Relaxed structures from a DFT study of gaseous CoCl2(py); name: dichloro(pyridine)cobalt

They can include metastable forms and fragments. An ion may have rearranged or come apart. Learned potentials proposed many of the starting structures.

The neutral form of CoCl2(py) (5 C, 2 Cl, 1 Co, 5 H and 1 N atoms, quartet), relaxed in ωB97X-D3(BJ):
14
pbc="F F F"
Co 0.954 2.37 -1.093
Cl 3.115 2.252 -1.009
Cl -0.815 3.506 -1.636
C -1.074 0.396 -0.182
C -1.59 -0.776 0.359
C -0.705 -1.755 0.808
C 0.667 -1.526 0.7
C 1.104 -0.327 0.15
N 0.247 0.611 -0.281
H -1.714 1.201 -0.552
H -2.671 -0.911 0.424
H -1.08 -2.688 1.237
H 1.397 -2.265 1.037
H 2.164 -0.087 0.039

The cation of CoCl2(py) (5 C, 2 Cl, 1 Co, 5 H and 1 N atoms, charge +1, quintet), relaxed in ωB97X-D3(BJ):
14
pbc="F F F"
Co 0.911 2.265 -1.035
Cl 2.942 2.516 -1.148
Cl -0.462 3.632 -1.705
C -1.097 0.375 -0.168
C -1.605 -0.796 0.37
C -0.715 -1.775 0.817
C 0.66 -1.551 0.712
C 1.103 -0.357 0.165
N 0.235 0.585 -0.266
H -1.748 1.171 -0.533
H -2.686 -0.934 0.435
H -1.09 -2.708 1.246
H 1.387 -2.291 1.05
H 2.166 -0.132 0.06

The anion of CoCl2(py) (5 C, 2 Cl, 1 Co, 5 H and 1 N atoms, charge -1, triplet), relaxed in ωB97X-D3(BJ):
14
pbc="F F F"
Co 1.65 2.024 -1.115
Cl 0.103 3.357 -2.111
Cl 3.713 1.328 -0.466
C -0.9 0.556 -0.457
C -1.749 -0.415 0.075
C -1.195 -1.465 0.809
C 0.19 -1.497 0.98
C 0.962 -0.483 0.413
N 0.427 0.522 -0.291
H -1.268 1.405 -1.043
H -2.828 -0.342 -0.089
H -1.832 -2.244 1.241
H 0.675 -2.297 1.546
H 2.053 -0.448 0.508

The neutral form of CoCl(py) (5 C, 1 Cl, 1 Co, 5 H and 1 N atoms, triplet), relaxed in ωB97X-D3(BJ):
13
pbc="F F F"
Co -2.056 1.839 -0.789
Cl -3.58 3.203 -1.341
C 0.581 1.009 0.129
C 1.598 0.153 0.539
C 1.36 -1.22 0.541
C 0.111 -1.686 0.128
C -0.85 -0.762 -0.268
N -0.622 0.561 -0.265
H 0.722 2.091 0.111
H 2.56 0.566 0.85
H 2.138 -1.92 0.857
H -0.122 -2.752 0.11
H -1.84 -1.081 -0.601

The cation of CoCl(py) (5 C, 1 Cl, 1 Co, 5 H and 1 N atoms, charge +1, quartet), relaxed in ωB97X-D3(BJ):
13
pbc="F F F"
Co -2.036 1.834 -0.765
Cl -3.497 3.157 -1.408
C 0.581 1.021 0.154
C 1.594 0.157 0.539
C 1.348 -1.217 0.521
C 0.094 -1.681 0.118
C -0.871 -0.758 -0.253
N -0.631 0.571 -0.234
H 0.732 2.105 0.152
H 2.562 0.56 0.846
H 2.129 -1.923 0.817
H -0.138 -2.748 0.089
H -1.866 -1.078 -0.576

The anion of CoCl(py) (5 C, 1 Cl, 1 Co, 5 H and 1 N atoms, charge -1, doublet), relaxed in ωB97X-D3(BJ):
13
pbc="F F F"
Co -2.053 1.79 -0.803
Cl -3.536 3.272 -1.377
C 0.583 1.017 0.147
C 1.586 0.168 0.541
C 1.389 -1.246 0.547
C 0.104 -1.686 0.121
C -0.859 -0.786 -0.263
N -0.674 0.596 -0.269
H 0.736 2.099 0.144
H 2.542 0.603 0.852
H 2.17 -1.943 0.858
H -0.142 -2.754 0.091
H -1.845 -1.13 -0.589
